Relaxed structures from a DFT study of the reaction O-H* + Mo(NtBu)2(NMe2)2 → O-Mo(NtBu)2(NMe2)* + HNMe2 (first ligand exchange) on hydroxylated monoclinic HfO2(-111), with 2.3 terminal OH and 2.3 bridging OH per nm²

They can include metastable forms and reference structures, such as a clean host or a free molecule. Learned potentials proposed many of the starting structures, and made any amorphous part.

A slab (C10H35Hf36MoN3O78), relaxed in r2SCAN+rVV10 with the first 45 atoms held:
163
Lattice="11.8704 0 0 -4.9449 11.0328 0 0 0 30" pbc="T T F"
H 5.751 0.775 6.004
H 0.148 4.439 6
H 6.411 8.122 6.001
O 6.536 0.742 6.556
O 0.933 4.409 6.553
O 7.196 8.091 6.554
H 7.313 2.317 6.789
H 1.708 5.995 6.787
H -3.897 9.674 6.787
O 7.827 3.063 7.194
O 2.221 6.74 7.193
O -3.384 10.418 7.194
O 10.59 0.437 7.717
O 4.985 4.115 7.717
O -0.62 7.793 7.717
O 4.18 0.523 7.891
O -1.425 4.201 7.891
O 4.84 7.878 7.891
O 1.743 1.992 8.309
Hf 9.5 2.307 8.263
O 8.008 5.67 8.308
Hf 3.895 5.984 8.263
O 2.403 9.348 8.307
Hf -1.71 9.662 8.263
Hf 6.26 0.164 8.485
O 8.253 0.694 8.528
Hf 3.756 2.563 8.468
Hf 0.655 3.841 8.484
O 2.648 4.372 8.528
Hf -1.849 6.241 8.467
Hf 6.92 7.519 8.484
O -2.957 8.05 8.527
Hf 4.416 9.918 8.467
Hf 0.508 0.409 8.787
Hf 6.774 4.087 8.787
Hf 1.168 7.764 8.787
O 5.817 2.115 9.188
O 0.213 5.793 9.187
O 6.478 9.47 9.187
O -0.555 2.245 9.378
O 5.71 5.923 9.378
O 0.105 9.6 9.378
O 8.502 3.201 9.729
O 2.897 6.879 9.728
O -2.708 10.556 9.728
O 3.699 2.76 10.432
O -1.905 6.451 10.439
O 4.361 10.118 10.432
O 6.607 0.147 10.793
O 1.008 3.829 10.788
O 7.284 7.505 10.801
O 0.206 0.295 10.939
O 6.472 3.978 10.936
O 0.864 7.661 10.95
Hf 5.494 1.975 11.29
Hf -0.122 5.666 11.314
Hf 6.153 9.329 11.288
Hf -0.267 2.279 11.532
Hf 5.999 5.959 11.54
O 4.224 0.414 11.617
O -1.386 4.087 11.599
O 4.884 7.77 11.608
Hf 0.383 9.639 11.612
O 9.624 1.678 11.672
Hf 8.512 3.489 11.747
O 4.019 5.363 11.668
Hf 2.9 7.179 11.746
O -1.587 9.032 11.701
Hf -2.682 10.853 11.75
Hf 8.358 0.119 11.974
Hf 2.757 3.803 11.969
Hf -2.819 7.447 12.013
O 1.772 1.791 12.344
O 8.036 5.464 12.357
O 2.427 9.16 12.353
O 7.226 1.947 12.508
O 1.63 5.635 12.507
O -3.968 9.309 12.516
O 4.563 3.007 12.84
O 5.209 10.353 12.836
O -1.06 6.641 12.885
O -0.273 2.562 13.558
O 5.985 6.213 13.572
O 0.353 9.894 13.647
O 8.799 3.499 13.903
O 3.211 7.2 13.901
O 2.425 3.683 14.049
O -2.386 10.891 13.952
O -3.18 7.325 14.119
O 3.097 11.029 14.071
Hf 1.465 1.69 14.482
Hf 7.736 5.347 14.489
Hf 2.103 9.048 14.488
O 6.254 8.75 14.729
Hf -3.645 9.316 14.697
O 5.594 1.419 14.848
Hf 7.592 1.926 14.799
Hf 4.5 3.241 14.792
O 0.005 5.054 14.818
Hf 1.994 5.603 14.784
Hf 5.138 10.564 14.794
Hf -1.098 6.84 14.935
O 0.226 0.101 14.961
Hf -1.264 3.445 15.032
O 6.517 3.78 15.01
Hf 4.992 7.156 15.018
O 0.925 7.436 14.991
Hf -0.634 10.899 15.256
O 9.684 1.564 15.399
O 4.067 5.263 15.409
O -1.567 8.902 15.398
O 3.233 1.746 15.508
O 9.498 5.27 15.557
O 3.929 9.015 15.564
O 0.416 2.686 16.099
O 6.678 6.391 16.111
O 1.206 10.093 16.077
H 0.951 3.438 16.475
H 7.195 7.129 16.489
H 1.732 10.812 16.509
O 1.776 4.925 16.719
O -3.794 8.809 16.694
O 7.435 1.337 16.752
H 8.287 1.293 17.193
H 2.616 4.843 17.179
N -0.928 7.183 17.377
H 0.756 8.487 17.392
N -1.326 10.591 17.424
H 3.906 2.458 17.549
Mo -2.129 8.888 17.52
H 5.47 1.58 17.587
H 1.101 6.787 17.782
H -0.715 5.167 17.927
H -2.393 5.751 17.928
C 0.388 7.606 17.912
C 4.55 1.799 18.131
H 1.84 1.415 18.233
C -1.365 6.02 18.162
C 3.787 0.53 18.547
H 4.84 2.335 19.038
H 0.302 7.825 18.985
H 6.527 8.644 19
C 2.412 0.971 19.052
N -2.714 8.695 19.147
H -1.275 6.228 19.233
H 0.671 10.668 19.278
H 1.851 0.127 19.445
H 7.73 6.473 19.562
C -0.329 10.9 19.655
H 2.522 1.718 19.843
H 6.993 10.152 19.792
C 6.915 9.074 19.925
H -0.794 9.98 20.002
C -3.591 8.455 20.266
H 4.719 0.546 20.505
C 8.102 6.946 20.472
H 6.21 8.871 20.734
H -2.828 6.474 20.755
H 7.377 6.775 21.271
H -2.881 10.16 21.42
C -3.007 9.083 21.535
H -2.034 8.644 21.766
H -3.678 8.9 22.377

A slab (C10H35Hf36MoN3O78), relaxed in r2SCAN+rVV10 with the first 45 atoms held:
163
Lattice="11.8704 0 0 -4.9449 11.0328 0 0 0 30" pbc="T T F"
H 5.751 0.775 6.004
H 0.148 4.439 6
H 6.411 8.122 6.001
O 6.536 0.742 6.556
O 0.933 4.409 6.553
O 7.196 8.091 6.554
H 7.313 2.317 6.789
H 1.708 5.995 6.787
H -3.897 9.674 6.787
O 7.827 3.063 7.194
O 2.221 6.74 7.193
O -3.384 10.418 7.194
O 10.59 0.437 7.717
O 4.985 4.115 7.717
O -0.62 7.793 7.717
O 4.18 0.523 7.891
O -1.425 4.201 7.891
O 4.84 7.878 7.891
O 1.743 1.992 8.309
Hf 9.5 2.307 8.263
O 8.008 5.67 8.308
Hf 3.895 5.984 8.263
O 2.403 9.348 8.307
Hf -1.71 9.662 8.263
Hf 6.26 0.164 8.485
O 8.253 0.694 8.528
Hf 3.756 2.563 8.468
Hf 0.655 3.841 8.484
O 2.648 4.372 8.528
Hf -1.849 6.241 8.467
Hf 6.92 7.519 8.484
O -2.957 8.05 8.527
Hf 4.416 9.918 8.467
Hf 0.508 0.409 8.787
Hf 6.774 4.087 8.787
Hf 1.168 7.764 8.787
O 5.817 2.115 9.188
O 0.213 5.793 9.187
O 6.478 9.47 9.187
O -0.555 2.245 9.378
O 5.71 5.923 9.378
O 0.105 9.6 9.378
O 8.502 3.201 9.729
O 2.897 6.879 9.728
O -2.708 10.556 9.728
O 3.699 2.765 10.433
O -1.903 6.451 10.439
O 4.36 10.12 10.431
O 6.607 0.15 10.793
O 1.01 3.83 10.788
O 7.285 7.504 10.799
O 0.206 0.294 10.938
O 6.471 3.978 10.937
O 0.864 7.661 10.95
Hf 5.493 1.977 11.292
Hf -0.118 5.665 11.313
Hf 6.152 9.328 11.288
Hf -0.268 2.279 11.529
Hf 5.999 5.96 11.541
O 4.224 0.413 11.615
O -1.385 4.087 11.597
O 4.883 7.77 11.601
Hf 0.384 9.64 11.612
O 9.625 1.679 11.672
Hf 8.512 3.489 11.746
O 4.02 5.364 11.675
Hf 2.9 7.18 11.748
O -1.586 9.028 11.701
Hf -2.681 10.849 11.747
Hf 8.357 0.121 11.975
Hf 2.758 3.805 11.976
Hf -2.82 7.444 12.011
O 1.773 1.788 12.337
O 8.04 5.463 12.356
O 2.426 9.164 12.351
O 7.227 1.95 12.509
O 1.63 5.636 12.511
O -3.968 9.306 12.512
O 4.557 3.004 12.845
O 5.207 10.352 12.834
O -1.058 6.635 12.889
O -0.27 2.565 13.555
O 6.001 6.234 13.567
O 0.353 9.893 13.648
O 8.807 3.502 13.903
O 3.211 7.216 13.902
O -2.384 10.885 13.945
O 2.41 3.675 14.058
O -3.176 7.326 14.118
O 3.1 11.031 14.072
Hf 1.473 1.679 14.467
Hf 7.738 5.349 14.49
Hf 2.105 9.05 14.49
O 6.254 8.752 14.726
Hf -3.646 9.314 14.692
Hf 7.593 1.928 14.801
Hf 4.496 3.241 14.8
O 0.006 5.054 14.847
Hf 2.015 5.605 14.795
Hf 5.139 10.564 14.794
O 5.599 1.416 14.85
Hf -1.094 6.843 14.931
O 0.226 0.101 14.951
Hf -1.264 3.444 15.025
O 6.521 3.78 15.003
Hf 4.993 7.156 15.019
O 0.927 7.437 14.996
O 4.082 5.254 15.342
Hf -0.631 10.901 15.253
O 9.691 1.567 15.404
O -1.567 8.901 15.404
O 3.232 1.735 15.5
O 9.498 5.274 15.566
O 3.931 9.02 15.566
O 0.43 2.669 16.1
O 6.678 6.391 16.111
O 1.204 10.093 16.083
H 1.023 3.368 16.455
H 7.191 7.129 16.493
H 1.73 10.814 16.511
O -3.8 8.822 16.692
O 7.439 1.335 16.752
O 1.883 5.033 16.752
H 8.29 1.29 17.194
H 1.025 5.191 17.154
N -0.92 7.199 17.399
H 0.713 8.561 17.429
N -1.339 10.607 17.425
Mo -2.137 8.907 17.52
H 5.451 1.594 17.565
H 3.896 2.497 17.554
H 1.143 6.915 17.881
H -0.777 5.165 17.981
H -2.414 5.807 17.961
C 0.364 7.679 17.963
C 4.538 1.822 18.118
H 1.826 1.438 18.207
C -1.382 6.059 18.197
C 3.77 0.558 18.54
H 6.515 8.657 18.949
C 2.393 1.003 19.034
H 4.845 2.351 19.024
H 0.243 7.918 19.028
N -2.734 8.717 19.144
H -1.289 6.271 19.267
H 0.646 10.695 19.291
H 1.831 0.163 19.434
H 7.703 6.492 19.558
H 6.955 10.17 19.747
C -0.355 10.933 19.658
H 2.5 1.759 19.816
C 6.881 9.091 19.881
H -0.827 10.018 20.012
C -3.628 8.482 20.251
H 4.689 0.587 20.502
C 8.066 6.974 20.467
H 6.16 8.885 20.675
H -2.865 6.507 20.764
H 7.335 6.808 21.26
H -2.951 10.2 21.406
C -3.068 9.123 21.525
H -2.096 8.694 21.773
H -3.75 8.938 22.357

A slab (C10H35Hf36MoN3O78), relaxed in r2SCAN+rVV10 with the first 45 atoms held:
163
Lattice="11.8704 0 0 -4.9449 11.0328 0 0 0 30" pbc="T T F"
H 5.751 0.775 6.004
H 0.148 4.439 6
H 6.411 8.122 6.001
O 6.536 0.742 6.556
O 0.933 4.409 6.553
O 7.196 8.091 6.554
H 7.313 2.317 6.789
H 1.708 5.995 6.787
H -3.897 9.674 6.787
O 7.827 3.063 7.194
O 2.221 6.74 7.193
O -3.384 10.418 7.194
O 10.59 0.437 7.717
O 4.985 4.115 7.717
O -0.62 7.793 7.717
O 4.18 0.523 7.891
O -1.425 4.201 7.891
O 4.84 7.878 7.891
O 1.743 1.992 8.309
Hf 9.5 2.307 8.263
O 8.008 5.67 8.308
Hf 3.895 5.984 8.263
O 2.403 9.348 8.307
Hf -1.71 9.662 8.263
Hf 6.26 0.164 8.485
O 8.253 0.694 8.528
Hf 3.756 2.563 8.468
Hf 0.655 3.841 8.484
O 2.648 4.372 8.528
Hf -1.849 6.241 8.467
Hf 6.92 7.519 8.484
O -2.957 8.05 8.527
Hf 4.416 9.918 8.467
Hf 0.508 0.409 8.787
Hf 6.774 4.087 8.787
Hf 1.168 7.764 8.787
O 5.817 2.116 9.188
O 0.213 5.793 9.187
O 6.478 9.47 9.187
O -0.556 2.245 9.378
O 5.71 5.923 9.378
O 0.104 9.6 9.378
O 8.502 3.201 9.728
O 2.897 6.879 9.728
O -2.708 10.556 9.728
O 3.698 2.759 10.432
O -1.906 6.451 10.439
O 4.361 10.117 10.432
O 6.607 0.147 10.793
O 1.008 3.828 10.787
O 7.284 7.506 10.801
O 0.206 0.294 10.939
O 6.472 3.978 10.936
O 0.864 7.661 10.95
Hf 5.494 1.974 11.289
Hf -0.123 5.666 11.314
Hf 6.154 9.328 11.288
Hf -0.268 2.278 11.531
Hf 5.999 5.96 11.539
O 4.224 0.413 11.618
O -1.387 4.086 11.599
O 4.884 7.77 11.607
Hf 0.383 9.639 11.612
O 9.624 1.677 11.671
Hf 8.512 3.488 11.747
O 4.02 5.363 11.669
Hf 2.9 7.179 11.746
O -1.587 9.031 11.701
Hf -2.683 10.852 11.75
Hf 8.358 0.119 11.974
Hf 2.757 3.803 11.969
Hf -2.819 7.447 12.014
O 1.772 1.79 12.343
O 8.036 5.464 12.357
O 2.426 9.16 12.353
O 7.225 1.946 12.507
O 1.63 5.635 12.507
O -3.969 9.308 12.518
O 4.563 3.006 12.84
O 5.208 10.352 12.836
O -1.06 6.641 12.884
O -0.273 2.561 13.555
O 5.986 6.216 13.571
O 0.352 9.894 13.649
O 8.798 3.497 13.901
O 3.212 7.2 13.901
O 2.425 3.682 14.048
O -2.386 10.889 13.955
O -3.178 7.327 14.122
O 3.097 11.029 14.071
Hf 1.465 1.689 14.48
Hf 7.736 5.346 14.487
Hf 2.104 9.048 14.488
O 6.256 8.75 14.734
Hf -3.645 9.315 14.703
Hf 7.592 1.925 14.8
Hf 4.5 3.241 14.792
O 0.006 5.054 14.817
Hf 1.995 5.603 14.783
Hf 5.138 10.564 14.794
O 5.594 1.419 14.853
Hf -1.096 6.84 14.936
O 0.226 0.102 14.962
Hf -1.264 3.444 15.028
O 6.517 3.78 15.007
Hf 4.992 7.156 15.019
O 0.926 7.436 14.99
Hf -0.634 10.899 15.258
O 9.685 1.563 15.398
O 4.067 5.263 15.409
O -1.564 8.901 15.406
O 3.232 1.746 15.507
O 9.498 5.268 15.551
O 3.928 9.015 15.563
O 0.415 2.688 16.095
O 6.678 6.389 16.11
O 1.206 10.09 16.079
H 0.95 3.441 16.47
H 7.193 7.122 16.498
H 1.731 10.807 16.513
O 1.776 4.923 16.718
O -3.792 8.819 16.708
O 7.441 1.339 16.753
H 8.295 1.294 17.19
H 2.616 4.837 17.177
N -0.929 7.171 17.364
H 0.752 8.479 17.399
N -1.325 10.596 17.429
H 3.994 2.461 17.493
Mo -2.123 8.892 17.523
H 5.512 1.528 17.671
H 1.096 6.779 17.79
H -0.71 5.157 17.915
H -2.391 5.726 17.876
C 0.38 7.596 17.915
H 1.857 1.53 18.007
C 4.565 1.796 18.141
C -1.373 6.004 18.138
C 3.721 0.57 18.531
C 2.314 1.06 18.88
H 0.282 7.814 18.987
H 4.804 2.352 19.051
H 1.679 0.235 19.194
H -1.31 6.207 19.212
H 6.899 7.438 19.201
N -2.64 8.653 19.167
H 0.498 10.688 19.468
H 2.357 1.797 19.688
H 8.11 6.24 19.679
C -0.521 10.973 19.74
C 7.566 7.125 20.006
H 7.036 9.819 20.126
H -1.047 10.088 20.09
C -3.338 8.262 20.366
H 4.476 0.662 20.558
H 6.964 6.861 20.878
C -4.14 9.461 20.888
H -1.766 6.949 21.108
H -3.479 10.28 21.172
C -2.346 7.809 21.443
H -1.656 8.614 21.699
H 7.158 9.157 21.766
H -2.891 7.524 22.346

A slab (C10H35Hf36MoN3O78), relaxed in r2SCAN+rVV10 with the first 45 atoms held:
163
Lattice="11.8704 0 0 -4.9449 11.0328 0 0 0 30" pbc="T T F"
H 5.751 0.775 6.004
H 0.148 4.439 6
H 6.411 8.122 6.001
O 6.536 0.742 6.556
O 0.933 4.409 6.553
O 7.196 8.091 6.554
H 7.313 2.317 6.789
H 1.708 5.995 6.787
H -3.897 9.674 6.787
O 7.827 3.063 7.194
O 2.221 6.74 7.193
O -3.384 10.418 7.194
O 10.59 0.437 7.717
O 4.985 4.115 7.717
O -0.62 7.793 7.717
O 4.18 0.523 7.891
O -1.425 4.201 7.891
O 4.84 7.878 7.891
O 1.743 1.992 8.309
Hf 9.5 2.307 8.263
O 8.008 5.67 8.308
Hf 3.895 5.984 8.263
O 2.403 9.348 8.307
Hf -1.71 9.662 8.263
Hf 6.26 0.164 8.485
O 8.253 0.694 8.528
Hf 3.756 2.563 8.468
Hf 0.655 3.841 8.484
O 2.648 4.372 8.528
Hf -1.849 6.241 8.467
Hf 6.92 7.519 8.484
O -2.957 8.05 8.527
Hf 4.416 9.918 8.467
Hf 0.508 0.409 8.787
Hf 6.774 4.087 8.787
Hf 1.168 7.764 8.787
O 5.817 2.116 9.188
O 0.213 5.793 9.187
O 6.478 9.47 9.187
O -0.556 2.245 9.378
O 5.71 5.923 9.378
O 0.104 9.6 9.378
O 8.502 3.201 9.728
O 2.897 6.879 9.728
O -2.708 10.556 9.728
O 3.722 2.791 10.433
O -1.894 6.477 10.422
O 4.37 10.158 10.446
O 6.642 0.162 10.816
O 1.019 3.822 10.783
O 7.276 7.552 10.778
O 0.866 7.661 10.941
O 0.201 0.298 10.951
O 6.46 3.974 10.957
Hf 5.511 1.976 11.289
Hf -0.106 5.652 11.28
Hf 6.138 9.345 11.301
O 4.216 0.412 11.514
O -1.389 4.1 11.528
O 4.861 7.763 11.512
Hf 0.392 9.646 11.533
Hf -0.29 2.291 11.581
Hf 6.002 5.988 11.566
O 9.618 1.677 11.72
Hf 8.51 3.544 11.746
O -1.583 9.056 11.72
Hf -2.697 10.875 11.74
O 4.052 5.33 11.769
Hf 2.922 7.158 11.766
Hf 8.388 0.104 12.041
Hf 2.752 3.772 11.978
Hf -2.854 7.477 11.959
O 1.754 1.806 12.345
O 8.018 5.534 12.292
O 2.431 9.133 12.356
O 1.622 5.613 12.495
O 7.247 1.964 12.561
O -3.99 9.325 12.564
O -1.062 6.67 12.819
O 4.499 2.824 12.881
O 5.199 10.234 12.924
O -0.285 2.616 13.593
O 6.048 6.509 13.568
O 0.44 10.073 13.555
O 8.895 3.63 13.818
O 3.201 7.153 13.924
O -2.348 10.928 13.887
O 7.986 0.002 14.146
O 2.437 3.671 14.071
O -3.138 7.412 14.073
Hf 1.431 1.744 14.488
Hf 7.718 5.482 14.538
Hf 2.168 9.015 14.465
O 6.468 3.824 14.614
Hf 7.684 2.079 14.704
O -0.031 5.086 14.742
Hf -3.505 9.345 14.719
Hf 4.515 3.224 14.811
Hf 1.962 5.598 14.757
Hf -1.083 6.904 14.77
O 0.288 0.101 14.942
Hf 5.137 10.593 14.925
O 0.904 7.467 14.981
Hf -0.551 10.889 15.044
Hf -1.376 3.532 15.144
O 5.767 1.483 15.248
O 9.703 1.518 15.177
Hf 5.05 7.044 15.235
O 4.048 5.2 15.414
O 6.371 8.818 15.394
O -1.495 9.022 15.376
O 3.276 1.664 15.543
O 3.902 8.977 15.476
O -2.31 5.471 15.575
O 6.686 6.175 16.034
O 0.403 2.744 16.093
O 1.055 9.959 16.144
O 8.522 3.137 16.422
H 0.922 3.516 16.462
H 1.581 10.642 16.572
O 1.68 4.968 16.698
H 8.082 3.896 16.826
O -3.561 8.876 16.805
H 2.479 4.875 17.222
H -2.739 8.81 17.295
N 5.298 10.618 17.383
H 0.137 0.752 17.515
Mo 6.382 8.898 17.546
H 10.502 1.649 17.65
H 4.486 5.06 17.606
H 2.586 7.053 17.581
H 3.352 9.844 17.565
H 8.434 0.601 17.695
N 5.096 7.663 17.722
C 11.001 0.718 17.927
C 3.946 10.666 17.952
C 4.747 5.407 18.606
C 2.919 7.172 18.611
H 5.819 5.246 18.731
C 4.422 6.895 18.773
H 2.688 8.19 18.925
H -2.363 10.26 18.893
H 11.048 0.645 19.021
H 3.985 10.603 19.048
N 7.056 9.131 19.133
H 2.34 6.479 19.226
H 4.208 4.822 19.355
H -2.55 7.759 19.476
H 1.492 0.383 19.664
C -2.906 10.486 19.813
C 4.834 7.326 20.179
C -3.861 9.345 20.192
H 4.67 8.393 20.329
H 5.885 7.109 20.363
C -3.07 8.045 20.393
H -2.175 10.635 20.61
H 8.137 7.227 20.674
H 4.234 6.774 20.906
H -2.328 8.18 21.182
H 6.673 10.619 21.33
C 7.26 9.712 21.478
H 6.588 8.909 21.78
H -3.895 9.889 22.284

A slab (C10H35Hf36MoN3O78), relaxed in r2SCAN+rVV10 with the first 45 atoms held:
163
Lattice="11.8704 0 0 -4.9449 11.0328 0 0 0 30" pbc="T T F"
H 5.751 0.775 6.004
H 0.148 4.439 6
H 6.411 8.122 6.001
O 6.536 0.742 6.556
O 0.933 4.409 6.553
O 7.196 8.091 6.554
H 7.313 2.317 6.789
H 1.708 5.995 6.787
H -3.897 9.674 6.787
O 7.827 3.063 7.194
O 2.221 6.74 7.193
O -3.384 10.418 7.194
O 10.59 0.437 7.717
O 4.985 4.115 7.717
O -0.62 7.793 7.717
O 4.18 0.523 7.891
O -1.425 4.201 7.891
O 4.84 7.878 7.891
O 1.743 1.992 8.309
Hf 9.5 2.307 8.263
O 8.008 5.67 8.308
Hf 3.895 5.984 8.263
O 2.403 9.348 8.307
Hf -1.71 9.662 8.263
Hf 6.26 0.164 8.485
O 8.253 0.694 8.528
Hf 3.756 2.563 8.468
Hf 0.655 3.841 8.484
O 2.648 4.372 8.528
Hf -1.849 6.241 8.467
Hf 6.92 7.519 8.484
O -2.957 8.05 8.527
Hf 4.416 9.918 8.467
Hf 0.508 0.409 8.787
Hf 6.774 4.087 8.787
Hf 1.168 7.764 8.787
O 5.817 2.116 9.188
O 0.213 5.793 9.187
O 6.478 9.47 9.187
O -0.556 2.245 9.378
O 5.71 5.923 9.378
O 0.104 9.6 9.378
O 8.502 3.201 9.728
O 2.897 6.879 9.728
O -2.708 10.556 9.728
O 3.707 2.768 10.428
O -1.911 6.436 10.428
O 4.365 10.138 10.451
O 6.633 0.148 10.806
O 1.005 3.827 10.774
O 7.266 7.514 10.796
O 0.201 0.293 10.942
O 6.472 3.982 10.945
O 0.866 7.658 10.935
Hf 5.512 1.974 11.292
Hf -0.114 5.647 11.285
Hf 6.124 9.347 11.326
Hf -0.276 2.275 11.539
Hf 0.395 9.638 11.533
O 4.223 0.419 11.58
O -1.386 4.092 11.61
Hf 6.003 5.964 11.581
O 4.876 7.762 11.602
O 9.629 1.676 11.706
O 4.027 5.358 11.696
Hf 2.911 7.172 11.748
O -1.595 9.042 11.677
Hf -2.693 10.862 11.73
Hf 8.502 3.512 11.77
Hf 8.394 0.106 12.044
Hf 2.76 3.791 11.959
Hf -2.853 7.458 11.964
O 1.765 1.801 12.329
O 8.021 5.488 12.372
O 2.433 9.143 12.362
O 7.241 1.96 12.517
O 1.628 5.622 12.489
O -3.982 9.306 12.526
O 4.548 2.997 12.831
O -1.052 6.691 12.817
O 5.212 10.273 12.95
O -0.293 2.536 13.562
O 5.984 6.29 13.626
O 0.39 9.93 13.553
O 8.792 3.538 13.938
O 3.169 7.172 13.918
O -2.371 10.908 13.882
O 8.026 0.014 14.129
O 2.424 3.648 14.051
O -3.164 7.354 14.068
Hf 1.459 1.7 14.479
Hf 2.111 9.039 14.483
Hf 7.686 5.442 14.612
O 5.593 1.408 14.711
O -0.026 5.059 14.651
Hf 1.949 5.583 14.745
Hf -3.553 9.314 14.678
Hf 7.587 1.958 14.8
Hf 4.488 3.2 14.788
Hf -1.109 6.877 14.775
O 0.265 0.093 14.879
Hf -1.277 3.478 15.017
O 6.479 3.8 15.017
O 0.894 7.437 15.017
Hf 5.16 10.6 15.018
Hf -0.584 10.854 15.016
Hf 4.897 7.1 15.14
O 6.318 8.738 15.163
O -1.505 8.93 15.311
O 4.017 5.222 15.394
O 9.645 1.605 15.48
O 3.87 9.012 15.473
O 3.257 1.665 15.57
O -2.314 5.36 15.591
O 0.405 2.703 16.058
O 6.83 6.492 16.133
O 1.064 10.082 16.103
H 0.922 3.486 16.434
H 1.573 10.848 16.481
O 7.216 1.405 16.733
O 1.6 4.892 16.651
O -3.556 9.049 16.731
H -2.695 8.882 17.12
H 7.99 1.388 17.3
H 2.343 4.839 17.255
H 2.216 7.126 17.268
H 0.791 0.1 17.382
Mo 6.499 8.15 17.38
N 5.795 10.219 17.387
H 4.119 4.97 17.55
N 4.834 7.463 17.557
H 11.33 1.174 17.781
H 3.762 9.825 17.818
C 11.718 0.159 17.91
H 9.267 0.447 18.188
C 4.591 10.416 18.202
C 2.512 7.305 18.299
H 2.381 8.369 18.498
C 4.175 5.366 18.563
C 3.96 6.89 18.581
H -1.98 7.599 18.767
H 5.178 5.138 18.932
H 1.822 6.748 18.938
N 7.227 7.95 18.936
H -4.918 11.017 18.98
H 3.446 4.873 19.212
H -2.333 9.268 19.291
H 4.768 10.162 19.254
H 8.441 5.689 19.569
C -2.331 8.22 19.596
C 4.312 7.361 19.995
C 8.136 7.783 20.038
H 4.187 8.437 20.104
H 5.336 7.099 20.247
C 8.156 6.3 20.427
H -1.628 8.106 20.423
H 3.644 6.866 20.704
H 7.174 5.974 20.772
H -4.21 9.702 20.928
H 8.877 6.136 21.231
C 7.67 8.649 21.213
H 6.666 8.367 21.53
H -3.521 8.523 22.058
